Relaxed structures: Cu10Sn3 with Pt on 10 of 20 Cu sites

The cell and atoms relaxed within their starting symmetry. The learned potential PET-MAD chose the sites of any additives.

The crystal (Cu10Pt10Sn6), relaxed in r2SCAN:
26
Lattice="7.4147 0.0033 0.0076 -3.7045 6.4336 -0.0523 0.0074 -0.0575 8.3678" pbc="T T T"
Cu -0.013 4.237 0.236
Pt 4.826 0.136 0.534
Pt 1.382 1.972 0.538
Pt 4.845 4.285 0.516
Sn -1.045 2.124 1.846
Cu 3.689 2.161 1.93
Sn 2.401 4.481 1.888
Sn -1.33 6.26 1.968
Pt 4.999 0.232 3.329
Pt 1.293 2.04 3.341
Pt 4.929 4.114 3.317
Cu 0.043 4.316 3.57
Cu 0.037 -0.028 4.084
Cu 3.718 2.134 4.484
Cu -1.092 2.231 4.661
Pt 2.379 4.343 4.659
Pt -1.197 6.28 4.884
Sn 5.057 0.088 6.097
Sn 1.32 1.949 6.131
Cu 0.002 4.235 6.083
Sn 4.759 4.267 6.106
Pt -1.154 2.158 7.31
Pt 2.327 4.264 7.465
Cu -1.211 6.198 7.532
Cu 3.691 2.074 7.744
Cu 3.677 6.38 8.081
